Relaxed structures from a DFT study of the aqueous cleavage of the Si-O bond of SiF3-OB(OH)2 (a cluster model of borosilicate glass) by OH⁻; 3 further explicit waters

They can include metastable forms and fragments. Learned potentials proposed many of the starting structures.

The reactants' complex (1 B, 3 F, 9 H, 7 O and 1 Si atoms, charge -1, singlet), relaxed in B3LYP-D4 in a continuum of water:
21
pbc="F F F"
O 0.059 0.318 -0.09
B -0.929 -0.428 0.378
O -2.017 -0.027 1.12
O -0.961 -1.848 0.147
Si -0.208 -2.968 -0.664
F -0.609 -4.401 -0.108
F -0.577 -2.986 -2.209
F 1.378 -2.901 -0.579
O 0.225 2.904 0.28
O 2.526 -0.319 0.853
O -2.105 2.675 1.654
O 1.109 -0.146 -2.51
H 0.194 1.904 0.14
H -2.041 0.945 1.295
H 0.996 3.06 0.845
H 1.62 -0.103 0.51
H 2.681 -1.226 0.554
H -1.264 2.9 1.178
H -2.806 3.117 1.152
H 1.997 -0.493 -2.341
H 0.73 0.023 -1.604

The products' complex (1 B, 3 F, 9 H, 7 O and 1 Si atoms, charge -1, singlet), relaxed in B3LYP-D4 in a continuum of water:
21
pbc="F F F"
O -1.261 -2.631 -2.023
B -0.83 -1.346 -1.794
O -1.454 -0.287 -2.397
O 0.238 -1.126 -0.964
Si -0.231 2.513 0.332
F -0.033 3.03 1.927
F -0.487 2.012 -1.335
F -1.846 2.806 0.427
O 0.764 3.744 -0.192
O 1.089 -2.845 0.899
O 1.016 -0.753 2.692
O 0.3 0.993 0.735
H 1.077 -2.157 1.612
H -1.115 0.576 -2.072
H 0.528 -1.884 -0.389
H -2.032 -2.673 -2.609
H 0.435 -3.506 1.173
H 0.886 3.763 -1.152
H 1.891 -0.519 3.037
H 0.286 0.31 0.026
H 0.779 -0.022 2.069

An intermediate (1 B, 3 F, 9 H, 7 O and 1 Si atoms, charge -1, singlet), relaxed in B3LYP-D4 in a continuum of water:
21
pbc="F F F"
O 1.529 -2.151 0.96
B 0.748 -2.017 -0.151
O 0.986 -2.887 -1.189
O -0.229 -1.048 -0.194
Si -1.338 -0.429 -1.258
F -0.865 -1.499 -2.533
F -1.913 0.642 -0.054
F -2.82 -1.126 -1.292
O -0.122 1.799 1.621
O 0.839 2.707 -0.931
O 1.046 -0.33 2.908
O -0.962 0.894 -2.203
H 1.335 -1.48 1.665
H 0.393 -2.68 -1.935
H -0.85 1.393 1.101
H 0.621 2.511 0.002
H 0.222 2.131 -1.429
H -0.548 2.459 2.19
H 1.875 -0.023 3.304
H 0.648 0.472 2.489
H -0.596 0.664 -3.07

An intermediate (1 B, 3 F, 9 H, 7 O and 1 Si atoms, charge -1, singlet), relaxed in B3LYP-D4 in a continuum of water:
21
pbc="F F F"
O 0.253 -2.608 -1.545
B 0.705 -1.9 -0.444
O 1.357 -2.638 0.514
O 0.493 -0.558 -0.346
Si 1.12 0.682 0.74
F 0.634 1.854 -0.378
F 2.68 0.583 0.098
F 1.586 1.928 1.809
O 1.37 -0.499 1.997
O -1.213 0.188 -2.303
O -2.676 1.204 -0.244
O -0.693 0.897 1.459
H -2.254 0.917 -1.093
H 1.548 -2.021 1.266
H -0.508 0.021 -1.625
H -0.195 -2.042 -2.192
H -0.83 0.831 -2.918
H 1.904 -0.162 2.728
H -2.894 2.141 -0.366
H -0.937 0.159 2.04
H -1.451 1.023 0.804

An intermediate (1 B, 3 F, 9 H, 7 O and 1 Si atoms, charge -1, singlet), relaxed in B3LYP-D4 in a continuum of water:
21
pbc="F F F"
O 1.001 0.835 1.194
B -0.025 1.446 0.613
O -1.036 2.105 1.328
O -0.235 1.539 -0.772
Si -0.245 0.769 -2.196
F -1.662 0.141 -2.708
F 1.158 0.505 -2.989
F -0.506 2.151 -3.103
O -0.017 -1.218 2.536
O 2.294 -0.886 -0.174
O -1.604 -1.709 0.391
O 0.057 -0.917 -1.459
H -1.098 -1.55 1.233
H -0.868 2.061 2.28
H -0.471 -0.906 3.333
H 1.873 -0.14 0.395
H 3.01 -0.47 -0.679
H 0.395 -0.401 2.126
H -2.376 -1.124 0.445
H -0.62 -1.23 -0.771
H 0.975 -1.001 -1.023
